Relaxed structures from a DFT study of Ti(CH3CH(CH3)O)3(CH3C(CH3)O) adsorbed on N/Ti-terminated TiN(100)

They can include metastable forms and reference structures, such as a clean host or a free molecule. Learned potentials proposed many of the starting structures, and made any amorphous part.

A slab (C12H27N60O4Ti61), relaxed in rev-vdW-DF2 with the first 60 atoms held:
164
Lattice="12.3329 0 0 -5.8037 10.882 0 0 0 25" pbc="T T F"
N 0.01 0 6
Ti 7.627 0.363 6
N 2.912 0.726 6
Ti 10.529 1.088 6
N 5.814 1.451 6
Ti 1.098 1.814 6
N 8.716 2.176 6
Ti 4 2.539 6
N -0.715 2.902 6
Ti 6.902 3.265 6
N 2.186 3.627 6
Ti 9.804 3.99 6
N 5.088 4.353 6
Ti 0.373 4.715 6
N 7.99 5.078 6
Ti 3.275 5.441 6
N -1.441 5.804 6
Ti 6.177 6.167 6
N 1.461 6.529 6
Ti -3.255 6.892 6
N 4.363 7.255 6
Ti -0.353 7.617 6
N 7.265 7.98 6
Ti 2.549 8.343 6
N -2.166 8.706 6
Ti 5.451 9.068 6
N 0.736 9.431 6
Ti -3.98 9.794 6
N 3.637 10.156 6
Ti -1.078 10.519 6
Ti 0.01 0 8.115
N 7.627 0.363 8.115
Ti 2.912 0.726 8.115
N 10.529 1.088 8.115
Ti 5.814 1.451 8.115
N 1.098 1.814 8.115
Ti 8.716 2.176 8.115
N 4 2.539 8.115
Ti -0.715 2.902 8.115
N 6.902 3.265 8.115
Ti 2.186 3.627 8.115
N 9.804 3.99 8.115
Ti 5.088 4.353 8.115
N 0.373 4.715 8.115
Ti 7.99 5.078 8.115
N 3.275 5.441 8.115
Ti -1.441 5.804 8.115
N 6.177 6.167 8.115
Ti 1.461 6.529 8.115
N -3.255 6.892 8.115
Ti 4.363 7.255 8.115
N -0.353 7.617 8.115
Ti 7.265 7.98 8.115
N 2.549 8.343 8.115
Ti -2.166 8.706 8.115
N 5.451 9.068 8.115
Ti 0.736 9.431 8.115
N -3.98 9.794 8.115
Ti 3.637 10.156 8.115
N -1.078 10.519 8.115
Ti 7.633 0.331 10.225
N 2.912 0.725 10.239
Ti 10.515 1.06 10.231
N 5.815 1.449 10.242
Ti 1.093 1.816 10.217
N 8.714 2.171 10.239
Ti 3.995 2.54 10.221
N -0.716 2.903 10.242
Ti 6.905 3.262 10.218
N 2.188 3.634 10.236
Ti 9.806 3.989 10.211
N 5.084 4.354 10.243
Ti 0.392 4.744 10.232
N 7.988 5.08 10.238
Ti 3.266 5.472 10.229
N -1.435 5.809 10.243
Ti 6.155 6.178 10.231
Ti -3.251 6.892 10.217
Ti -0.32 7.627 10.23
N 7.261 7.982 10.242
N -2.163 8.704 10.243
Ti 5.419 9.063 10.226
Ti -3.983 9.798 10.222
Ti -1.061 10.508 10.227
N -5.798 10.878 10.238
N 1.466 6.538 10.268
N 4.356 7.259 10.276
N 0.742 9.427 10.262
N 3.631 10.149 10.266
Ti 2.548 8.342 10.38
Ti 0.025 0.001 12.237
Ti 2.913 0.724 12.227
Ti 5.811 1.467 12.24
Ti 8.708 2.194 12.227
Ti -0.718 2.903 12.221
Ti 2.192 3.614 12.232
Ti 5.09 4.333 12.228
Ti 7.989 5.08 12.227
Ti -1.457 5.802 12.229
Ti 7.282 7.986 12.227
Ti -2.182 8.701 12.241
N 7.619 0.391 12.329
N 3.29 5.412 12.349
N -0.378 7.608 12.346
N 5.48 9.074 12.33
N 10.542 1.111 12.365
N 1.096 1.816 12.383
N 3.998 2.536 12.393
N 6.904 3.267 12.393
N 9.802 3.991 12.385
N 0.356 4.699 12.361
N 6.196 6.159 12.371
Ti 1.442 6.485 12.419
N -3.255 6.889 12.391
Ti 4.429 7.218 12.416
Ti 0.673 9.465 12.38
N -3.979 9.795 12.394
Ti 3.664 10.213 12.417
N -1.099 10.53 12.351
N 2.532 8.351 12.467
H 1.314 3.783 14.444
O 3.586 10.086 14.444
O 1.552 6.552 14.512
O 4.238 7.391 14.498
Ti 2.462 8.383 14.481
H 5.29 0.688 14.613
H -1.725 9.458 14.609
H 12.022 0.294 14.66
H 6.3 5.55 14.717
H 7.077 0.758 14.83
H 10.031 1.822 14.823
H -0.915 7.888 14.945
C 0.437 9.62 14.891
H -0.218 5.625 14.992
C 6.157 0.245 15.139
H 6.026 9.429 15.068
C -0.916 8.961 15.178
C 1.403 4.281 15.422
C 0.817 5.694 15.396
C 5.803 10.454 15.393
H 3.967 5.642 15.545
C 4.295 10.659 15.544
C 6.056 6.164 15.592
C 4.583 6.561 15.611
H 6.696 7.062 15.571
C 9.756 1.254 15.726
H 2.458 4.298 15.731
O 1.39 9.086 15.8
H 8.688 1.393 15.932
H 0.844 3.656 16.138
H 6.001 0.437 16.22
H -1.174 9.082 16.25
H 6.321 10.653 16.344
H 6.298 5.592 16.501
H 3.959 10.122 16.452
H 10.324 1.669 16.574
C 0.736 6.226 16.825
H 0.434 7.277 16.855
C 4.263 7.286 16.919
H 3.237 7.684 16.942
H 4.962 8.122 17.07
H 1.708 6.13 17.331
H 0.006 5.625 17.388
H 4.364 6.598 17.772

A slab (C12H27N60O4Ti61), relaxed in rev-vdW-DF2 with the first 60 atoms held:
164
Lattice="12.3329 0 0 -5.8037 10.882 0 0 0 25" pbc="T T F"
N 0.01 0 6
Ti 7.627 0.363 6
N 2.912 0.726 6
Ti 10.529 1.088 6
N 5.814 1.451 6
Ti 1.098 1.814 6
N 8.716 2.176 6
Ti 4 2.539 6
N -0.715 2.902 6
Ti 6.902 3.265 6
N 2.186 3.627 6
Ti 9.804 3.99 6
N 5.088 4.353 6
Ti 0.373 4.715 6
N 7.99 5.078 6
Ti 3.275 5.441 6
N -1.441 5.804 6
Ti 6.177 6.167 6
N 1.461 6.529 6
Ti -3.255 6.892 6
N 4.363 7.255 6
Ti -0.353 7.617 6
N 7.265 7.98 6
Ti 2.549 8.343 6
N -2.166 8.706 6
Ti 5.451 9.068 6
N 0.736 9.431 6
Ti -3.98 9.794 6
N 3.637 10.156 6
Ti -1.078 10.519 6
Ti 0.01 0 8.115
N 7.627 0.363 8.115
Ti 2.912 0.726 8.115
N 10.529 1.088 8.115
Ti 5.814 1.451 8.115
N 1.098 1.814 8.115
Ti 8.716 2.176 8.115
N 4 2.539 8.115
Ti -0.715 2.902 8.115
N 6.902 3.265 8.115
Ti 2.186 3.627 8.115
N 9.804 3.99 8.115
Ti 5.088 4.353 8.115
N 0.373 4.715 8.115
Ti 7.99 5.078 8.115
N 3.275 5.441 8.115
Ti -1.441 5.804 8.115
N 6.177 6.167 8.115
Ti 1.461 6.529 8.115
N -3.255 6.892 8.115
Ti 4.363 7.255 8.115
N -0.353 7.617 8.115
Ti 7.265 7.98 8.115
N 2.549 8.343 8.115
Ti -2.166 8.706 8.115
N 5.451 9.068 8.115
Ti 0.736 9.431 8.115
N -3.98 9.794 8.115
Ti 3.637 10.156 8.115
N -1.078 10.519 8.115
Ti 7.637 0.358 10.221
N 2.915 0.733 10.241
Ti 10.529 1.08 10.216
N 5.812 1.454 10.246
Ti 1.111 1.832 10.212
N 8.713 2.179 10.242
Ti 3.99 2.571 10.228
N -0.714 2.904 10.24
Ti 6.886 3.283 10.236
Ti 9.804 3.994 10.224
Ti 0.404 4.724 10.221
N 7.987 5.082 10.235
N -1.435 5.8 10.238
Ti 6.151 6.155 10.223
Ti -3.255 6.887 10.226
Ti -0.333 7.6 10.236
N 7.262 7.978 10.241
Ti 2.557 8.314 10.226
N -2.164 8.702 10.24
Ti 5.426 9.04 10.24
N 0.738 9.428 10.24
Ti -3.981 9.8 10.212
N 3.635 10.149 10.236
Ti -1.084 10.52 10.214
N -5.796 10.879 10.241
N 2.19 3.636 10.277
N 5.086 4.356 10.267
N 1.466 6.527 10.27
N 4.357 7.245 10.27
Ti 3.279 5.447 10.374
Ti 2.916 0.71 12.231
Ti 5.817 1.434 12.229
Ti 8.716 2.172 12.229
Ti -0.734 2.893 12.224
Ti 8.008 5.085 12.24
Ti -1.448 5.798 12.237
Ti 7.287 7.987 12.226
Ti -2.167 8.707 12.227
Ti 0.728 9.446 12.223
Ti 3.63 10.17 12.243
Ti -5.795 10.878 12.223
N 1.083 1.788 12.35
N 4.008 2.516 12.344
N 0.343 4.709 12.321
N 6.208 6.186 12.326
N 2.537 8.367 12.325
N 7.625 0.363 12.393
N 10.529 1.089 12.385
N 6.921 3.245 12.37
Ti 2.14 3.567 12.423
N 9.805 3.983 12.389
Ti 5.149 4.34 12.418
Ti 1.42 6.564 12.43
N -3.251 6.898 12.394
Ti 4.407 7.319 12.406
N -0.37 7.633 12.369
N 5.471 9.091 12.38
N -3.976 9.794 12.386
N -1.08 10.52 12.391
N 3.281 5.438 12.465
O 2.066 3.725 14.387
H 7.967 4.279 14.431
O 5.11 4.509 14.474
Ti 3.277 5.359 14.464
O 1.559 6.492 14.513
O 4.263 7.174 14.486
H 4.325 10.096 14.535
H -1.333 6.418 14.58
H 2.719 9.281 14.724
H 7.299 5.913 14.845
H -0.128 8.616 14.782
H 4.214 2.263 14.906
H 6.36 8.85 14.907
H -0.447 4.889 14.969
C 7.425 4.875 15.187
C 3.692 9.469 15.194
C -0.684 5.904 15.315
C 6.064 4.247 15.506
C 0.596 6.715 15.545
C 4.406 8.151 15.515
H 2.818 1.425 15.639
H 6.196 3.147 15.566
C 3.484 2.312 15.723
C 2.644 3.577 15.652
C 0.277 8.198 15.718
C 5.882 8.427 15.806
H 1.165 8.77 16.015
H 8.069 4.881 16.081
H 6.422 7.517 16.095
H 3.532 10.059 16.11
H -1.271 5.834 16.245
H 3.936 7.734 16.431
H 1.055 6.368 16.491
H -0.489 8.329 16.5
H 5.983 9.162 16.62
H 4.014 2.223 16.683
H 0.982 2.68 16.721
H 0.953 4.456 16.749
C 1.619 3.589 16.771
C 5.56 4.75 16.859
H 5.521 5.848 16.876
H 4.554 4.367 17.07
H 2.127 3.578 17.748
H 6.24 4.421 17.66

A slab (C12H27N60O4Ti61), relaxed in rev-vdW-DF2 with the first 60 atoms held:
164
Lattice="12.3329 0 0 -5.8037 10.882 0 0 0 25" pbc="T T F"
N 0.01 0 6
Ti 7.627 0.363 6
N 2.912 0.726 6
Ti 10.529 1.088 6
N 5.814 1.451 6
Ti 1.098 1.814 6
N 8.716 2.176 6
Ti 4 2.539 6
N -0.715 2.902 6
Ti 6.902 3.265 6
N 2.186 3.627 6
Ti 9.804 3.99 6
N 5.088 4.353 6
Ti 0.373 4.715 6
N 7.99 5.078 6
Ti 3.275 5.441 6
N -1.441 5.804 6
Ti 6.177 6.167 6
N 1.461 6.529 6
Ti -3.255 6.892 6
N 4.363 7.255 6
Ti -0.353 7.617 6
N 7.265 7.98 6
Ti 2.549 8.343 6
N -2.166 8.706 6
Ti 5.451 9.068 6
N 0.736 9.431 6
Ti -3.98 9.794 6
N 3.637 10.156 6
Ti -1.078 10.519 6
Ti 0.01 0 8.115
N 7.627 0.363 8.115
Ti 2.912 0.726 8.115
N 10.529 1.088 8.115
Ti 5.814 1.451 8.115
N 1.098 1.814 8.115
Ti 8.716 2.176 8.115
N 4 2.539 8.115
Ti -0.715 2.902 8.115
N 6.902 3.265 8.115
Ti 2.186 3.627 8.115
N 9.804 3.99 8.115
Ti 5.088 4.353 8.115
N 0.373 4.715 8.115
Ti 7.99 5.078 8.115
N 3.275 5.441 8.115
Ti -1.441 5.804 8.115
N 6.177 6.167 8.115
Ti 1.461 6.529 8.115
N -3.255 6.892 8.115
Ti 4.363 7.255 8.115
N -0.353 7.617 8.115
Ti 7.265 7.98 8.115
N 2.549 8.343 8.115
Ti -2.166 8.706 8.115
N 5.451 9.068 8.115
Ti 0.736 9.431 8.115
N -3.98 9.794 8.115
Ti 3.637 10.156 8.115
N -1.078 10.519 8.115
Ti 7.598 0.359 10.223
Ti 10.524 1.091 10.214
Ti 1.117 1.802 10.206
N 8.71 2.173 10.237
Ti 3.998 2.488 10.242
N -0.718 2.905 10.233
Ti 6.884 3.237 10.234
N 2.191 3.625 10.238
Ti 9.79 3.996 10.207
N 5.084 4.34 10.248
Ti 0.372 4.722 10.22
N 7.987 5.08 10.241
Ti 3.279 5.438 10.215
N -1.442 5.81 10.237
Ti 6.183 6.163 10.214
N 1.459 6.53 10.235
Ti -3.242 6.922 10.233
N 4.363 7.254 10.238
Ti -0.363 7.645 10.224
N 7.275 7.991 10.248
Ti 2.529 8.35 10.239
Ti 5.46 9.063 10.211
Ti -3.937 9.821 10.247
N 3.637 10.157 10.24
N -5.79 10.88 10.237
N 2.919 0.722 10.307
N 5.81 1.444 10.265
N -2.162 8.713 10.267
N 0.736 9.43 10.257
Ti -1.066 10.514 10.373
Ti 12.314 -0.001 12.224
Ti 8.733 2.179 12.228
Ti -0.729 2.91 12.213
Ti 2.172 3.657 12.226
Ti 5.084 4.371 12.233
Ti 7.989 5.078 12.223
Ti -1.438 5.784 12.223
Ti 1.462 6.504 12.233
Ti 4.362 7.256 12.226
Ti 7.246 7.977 12.235
Ti 3.663 10.167 12.226
N 7.669 0.361 12.332
N 1.03 1.849 12.276
N -0.338 7.584 12.326
N 10.529 1.094 12.39
Ti 5.867 1.492 12.412
N 3.982 2.554 12.381
N 6.911 3.288 12.376
N 9.799 3.993 12.386
N 0.365 4.712 12.395
N 3.281 5.439 12.39
N 6.176 6.167 12.388
N -3.27 6.873 12.373
N 2.593 8.321 12.378
Ti -2.18 8.639 12.412
N 5.456 9.065 12.39
Ti 0.847 9.366 12.368
N -4.003 9.804 12.391
N -1.066 10.512 12.434
Ti 2.811 0.804 12.64
Ti -0.964 10.445 14.348
O 5.865 1.293 14.475
O -2.001 8.719 14.514
O 0.712 9.419 14.469
H 2.022 6.881 14.601
O 3.229 0.516 14.712
C 2.123 1.324 14.673
H 7.966 3 14.681
H -2.868 6.214 14.735
H -0.031 1.242 14.827
H 1.521 3.396 14.829
H -5.033 10.514 14.829
H 3.302 3.136 14.868
H 0.246 6.885 14.944
H 3.342 8.96 14.943
C 0.853 0.676 15.174
C 2.331 2.73 15.188
H -3.943 8.451 15.151
C 1.235 7.183 15.318
H 5.6 3.133 15.358
C 6.147 2.183 15.544
C -2.907 8.246 15.505
C 7.642 2.491 15.602
C 1.284 8.693 15.553
H 8.22 1.561 15.72
C -2.744 6.739 15.693
C 2.705 9.183 15.814
H 2.718 10.267 15.992
H -1.747 6.51 16.101
H 0.8 0.662 16.283
H 2.288 2.777 16.298
H 1.44 6.638 16.253
H 7.872 3.157 16.449
H 8.831 6.353 16.395
H 0.668 8.91 16.453
H 3.137 8.678 16.693
H -2.843 10.055 16.724
H 4.575 1.377 16.816
C -2.693 8.974 16.831
C 5.654 1.584 16.86
H 6.191 0.644 17.072
H -1.67 8.787 17.2
H -3.397 8.602 17.592
H 5.837 2.273 17.698

A slab (C12H27N60O4Ti61), relaxed in rev-vdW-DF2 with the first 60 atoms held:
164
Lattice="12.3329 0 0 -5.8037 10.882 0 0 0 25" pbc="T T F"
N 0.01 0 6
Ti 7.627 0.363 6
N 2.912 0.726 6
Ti 10.529 1.088 6
N 5.814 1.451 6
Ti 1.098 1.814 6
N 8.716 2.176 6
Ti 4 2.539 6
N -0.715 2.902 6
Ti 6.902 3.265 6
N 2.186 3.627 6
Ti 9.804 3.99 6
N 5.088 4.353 6
Ti 0.373 4.715 6
N 7.99 5.078 6
Ti 3.275 5.441 6
N -1.441 5.804 6
Ti 6.177 6.167 6
N 1.461 6.529 6
Ti -3.255 6.892 6
N 4.363 7.255 6
Ti -0.353 7.617 6
N 7.265 7.98 6
Ti 2.549 8.343 6
N -2.166 8.706 6
Ti 5.451 9.068 6
N 0.736 9.431 6
Ti -3.98 9.794 6
N 3.637 10.156 6
Ti -1.078 10.519 6
Ti 0.01 0 8.115
N 7.627 0.363 8.115
Ti 2.912 0.726 8.115
N 10.529 1.088 8.115
Ti 5.814 1.451 8.115
N 1.098 1.814 8.115
Ti 8.716 2.176 8.115
N 4 2.539 8.115
Ti -0.715 2.902 8.115
N 6.902 3.265 8.115
Ti 2.186 3.627 8.115
N 9.804 3.99 8.115
Ti 5.088 4.353 8.115
N 0.373 4.715 8.115
Ti 7.99 5.078 8.115
N 3.275 5.441 8.115
Ti -1.441 5.804 8.115
N 6.177 6.167 8.115
Ti 1.461 6.529 8.115
N -3.255 6.892 8.115
Ti 4.363 7.255 8.115
N -0.353 7.617 8.115
Ti 7.265 7.98 8.115
N 2.549 8.343 8.115
Ti -2.166 8.706 8.115
N 5.451 9.068 8.115
Ti 0.736 9.431 8.115
N -3.98 9.794 8.115
Ti 3.637 10.156 8.115
N -1.078 10.519 8.115
N 0.008 0.001 10.239
Ti 7.638 0.364 10.21
N 2.913 0.732 10.239
Ti 10.535 1.086 10.214
N 5.812 1.452 10.239
Ti 1.113 1.841 10.232
N 8.716 2.18 10.24
Ti 3.989 2.568 10.224
N -0.706 2.91 10.242
Ti 6.884 3.279 10.236
Ti 9.812 3.987 10.215
Ti 0.419 4.734 10.235
N 7.989 5.082 10.24
N -1.435 5.801 10.243
Ti 6.144 6.164 10.228
Ti -3.257 6.894 10.219
Ti -0.332 7.607 10.205
N 7.259 7.977 10.24
Ti 2.546 8.293 10.246
N -2.167 8.707 10.234
Ti 5.431 9.044 10.233
N 0.741 9.431 10.239
Ti -3.99 9.8 10.207
N 3.632 10.145 10.247
Ti -1.083 10.522 10.211
N 2.193 3.632 10.271
N 5.087 4.354 10.254
N 1.466 6.525 10.305
N 4.357 7.249 10.267
Ti 3.28 5.437 10.379
Ti 0.011 -0.001 12.22
Ti 2.92 0.705 12.224
Ti 5.818 1.428 12.225
Ti 8.714 2.184 12.23
Ti -0.733 2.897 12.23
Ti 8.017 5.091 12.229
Ti -1.468 5.803 12.233
Ti 7.286 7.981 12.229
Ti -2.176 8.716 12.217
Ti 0.73 9.451 12.221
Ti 3.63 10.185 12.233
N 4.014 2.505 12.349
N 6.215 6.171 12.344
N -0.399 7.672 12.278
N 7.631 0.364 12.389
N 10.529 1.089 12.389
N 1.086 1.792 12.368
N 6.934 3.244 12.376
Ti 2.175 3.556 12.427
N 9.809 3.989 12.389
Ti 5.179 4.292 12.354
N 0.355 4.708 12.358
N 3.286 5.441 12.439
N -3.25 6.899 12.402
Ti 4.4 7.316 12.409
N 2.53 8.365 12.379
N 5.461 9.094 12.363
N -3.983 9.796 12.389
N -1.081 10.518 12.386
Ti 1.307 6.542 12.64
Ti 3.418 5.417 14.353
O 2.339 3.704 14.503
O 5.101 4.4 14.494
O 4.377 7.178 14.54
H 7.149 4.377 14.624
O 1.791 6.401 14.67
C 0.429 6.617 14.694
H 5.893 9.347 14.695
H 1.159 1.279 14.751
H 0.745 8.764 14.844
H 6.276 2.067 14.943
H -0.064 4.52 14.912
H -0.966 8.251 14.97
H 3.404 8.941 14.97
H -1.462 5.629 15.086
C 0.07 7.981 15.235
H 3.425 2.172 15.342
C 6.272 4.213 15.288
C -0.385 5.495 15.299
C 4.159 8.27 15.441
C 2.516 2.769 15.567
C 1.32 1.83 15.688
C 5.455 9.05 15.657
C 6.343 2.773 15.786
H 0.404 2.398 15.916
H 6.299 6.243 16.016
H 6.19 8.439 16.205
H 5.259 9.959 16.248
H 7.3 2.592 16.301
H 0.146 8.013 16.341
C 6.365 5.225 16.42
H -0.285 5.482 16.406
H 1.489 1.103 16.498
H 5.522 2.558 16.486
H 2.661 7.253 16.667
H 3.586 4.222 16.802
C 3.604 7.799 16.786
C 2.73 3.532 16.873
H 7.327 5.112 16.944
H 1.83 4.116 17.122
H 5.56 5.081 17.158
H 4.335 7.153 17.297
H 3.415 8.669 17.434
H 2.938 2.841 17.704
